Relaxed structures: LaPd6Te2

Films of LaPd6Te2 with (100) faces were cut to different thicknesses. Each has the bulk's composition, and bare surfaces. Indices refer to the conventional cell of the ordered crystal (I4mm). The in-plane lattice was held at the bulk's, and all atoms relaxed.

LaPd6Te2 (I4mm), relaxed in PBEsol:
{"group": "I4mm", "cell": {"a": 4.111, "c": 20.936}, "sites": [["La", "2a", 0, 0, 0.9999], ["Pd", "2a", 0, 0, 0.5023], ["Pd", "2a", 0, 0, 0.8013], ["Pd", "4b", 0, 0.5, 0.102], ["Pd", "4b", 0, 0.5, 0.4001], ["Te", "2a", 0, 0, 0.3155], ["Te", "2a", 0, 0, 0.6792]]}

The (100) surface of LaPd6Te2 (I4mm), 4.1 Å film, relaxed in r2SCAN:
18
Lattice="4.1694 0 0 0 21.1075 0 0 0 15.0568" pbc="T T F"
Pd 0 8.752 5.81
La 2.085 10.814 5.868
Te 2.085 3.321 6.091
Pd 0 12.799 6.559
Pd 0 1.68 6.663
Pd 2.085 20.975 7.137
Te 2.085 17.475 7.206
Pd 0 4.305 7.403
Pd 0 19.034 7.418
Pd 2.085 8.482 7.637
Pd 2.085 14.858 7.653
Te 0 6.923 7.85
Pd 0 10.423 7.918
Pd 2.085 12.233 8.395
Pd 2.085 2.243 8.497
Te 0 13.874 8.967
La 0 0.258 9.188
Pd 2.085 19.304 9.246

The (100) surface of LaPd6Te2 (I4mm), 4.1 Å film, relaxed in PBEsol:
18
Lattice="4.1105 0 0 0.0002 20.9354 0 0 0 15.0568" pbc="T T F"
Pd 4.109 8.692 5.823
La 2.054 10.746 5.873
Te 2.056 3.29 6.073
Pd 0.001 1.651 6.644
Pd 4.109 12.716 6.587
Pd 2.057 20.815 7.144
Te 2.057 17.31 7.262
Pd 0.001 4.243 7.436
Pd 0.002 18.882 7.414
Pd 2.054 8.413 7.643
Pd 2.054 14.711 7.62
Te 4.109 6.841 7.795
Pd 4.109 10.346 7.912
Pd 2.054 12.119 8.411
Pd 2.057 2.25 8.468
Te 4.109 13.757 8.981
La 0.002 0.281 9.184
Pd 2.057 19.162 9.235

The (100) surface of LaPd6Te2 (I4mm), 6.2 Å film, relaxed in r2SCAN:
27
Lattice="4.1694 0 0 0 21.1075 0 0 0 17.1121" pbc="T T F"
Te 2.085 17.438 6.087
La 2.085 10.77 6.343
Pd 0 1.842 6.523
Pd 0 18.851 6.524
Pd 2.085 20.841 6.531
Te 2.085 3.48 6.559
Pd 0 8.826 6.703
Pd 0 12.847 6.709
Pd 2.085 14.909 6.822
Pd 2.085 1.811 8.556
Pd 0 4.013 8.556
Te 0 6.809 8.558
Pd 2.085 8.554 8.558
Pd 0 10.798 8.556
Pd 2.085 12.703 8.555
Te 0 14.848 8.554
Pd 2.085 18.586 8.555
La 0 20.836 8.556
Pd 2.085 14.908 10.287
Pd 0 8.828 10.412
Pd 0 12.849 10.401
Pd 0 1.841 10.589
Te 2.085 3.48 10.553
Pd 0 18.85 10.587
Pd 2.085 20.841 10.581
La 2.085 10.773 10.77
Te 2.085 17.438 11.023

The (100) surface of LaPd6Te2 (I4mm), 6.2 Å film, relaxed in PBEsol:
27
Lattice="4.1105 0 0 0.0002 20.9354 0 0 0 17.1121" pbc="T T F"
Te 2.056 17.254 6.204
La 2.055 10.678 6.361
Pd 0 18.724 6.495
Pd 0 1.846 6.564
Te 2.055 3.506 6.613
Pd 2.056 20.685 6.553
Pd 0 8.729 6.713
Pd 0 12.74 6.716
Pd 2.055 14.721 6.778
Pd 2.055 1.787 8.556
Pd 0 4.005 8.556
Te 0 6.749 8.557
Pd 2.055 8.495 8.556
Pd 0 10.698 8.556
Pd 2.055 12.598 8.555
Te 0 14.712 8.555
Pd 2.056 18.489 8.556
La 0 20.674 8.556
Pd 2.055 14.721 10.332
Pd 0 8.73 10.399
Pd 0 12.741 10.394
Pd 0 1.846 10.549
Te 2.055 3.506 10.499
Pd 0 18.724 10.616
Pd 2.056 20.685 10.559
La 2.055 10.679 10.75
Te 2.056 17.254 10.907

The (100) surface of LaPd6Te2 (I4mm), 8.2 Å film, relaxed in r2SCAN:
36
Lattice="4.1694 0 0 0 21.1075 0 0 0 19.1674" pbc="T T F"
Te 2.085 3.301 6.153
La 2.085 11.077 6.336
Pd 0 1.706 6.421
Pd 0 9.042 6.357
Te 2.085 17.335 6.423
Pd 0 18.824 6.579
Pd 2.085 20.772 6.562
Pd 0 12.968 7.03
Pd 2.085 14.909 7.313
Pd 0 4.186 7.989
Te 0 6.885 8.071
Pd 2.085 8.524 8.198
Pd 2.085 1.914 8.39
Pd 0 10.639 8.516
La 0 20.845 8.554
Pd 2.085 18.69 8.742
Pd 2.085 12.642 8.871
Te 0 14.606 9.18
Te 2.085 4.052 9.987
Pd 0 2.089 10.296
Pd 0 8.137 10.425
La 2.085 10.29 10.612
Pd 2.085 0.085 10.65
Pd 0 12.467 10.777
Pd 0 19.078 10.968
Te 2.085 17.439 11.097
Pd 2.085 14.739 11.178
Pd 0 4.355 11.855
Pd 2.085 2.414 12.137
Pd 2.085 8.269 12.588
Pd 0 10.218 12.605
Te 0 6.782 12.745
Pd 2.085 12.259 12.746
La 0 0.522 12.831
Pd 2.085 19.595 12.81
Te 0 13.854 13.013

The (100) surface of LaPd6Te2 (I4mm), 8.2 Å film, relaxed in PBEsol:
36
Lattice="4.1105 0 0 0.0002 20.9354 0 0 0 19.1674" pbc="T T F"
Te 2.055 3.32 6.182
Pd 0 1.704 6.43
Pd 0 8.918 6.436
La 2.055 10.952 6.4
Te 2.056 17.17 6.483
Pd 0 18.671 6.616
Pd 2.056 20.611 6.577
Pd 0 12.858 7.061
Pd 2.055 14.747 7.288
Pd 0 4.152 7.977
Te 0 6.798 8.133
Pd 2.056 8.444 8.272
Pd 2.055 1.915 8.387
La 0 20.708 8.543
Pd 0 10.552 8.551
Pd 2.056 18.572 8.74
Pd 2.055 12.553 8.894
Te 0 14.512 9.19
Te 2.055 4.045 9.977
Pd 0 2.086 10.273
Pd 0 8.105 10.427
Pd 2.055 0.084 10.616
La 2.055 10.24 10.624
Pd 0 12.382 10.779
Pd 0 18.912 10.895
Te 2.055 17.266 11.034
Pd 2.055 14.62 11.19
Pd 0 4.279 11.879
Pd 2.055 2.39 12.106
Pd 2.055 8.204 12.552
Pd 0 10.144 12.59
Te 0 6.703 12.683
Pd 2.055 12.172 12.736
Pd 2.055 19.386 12.731
La 0 0.484 12.767
Te 0 13.788 12.984
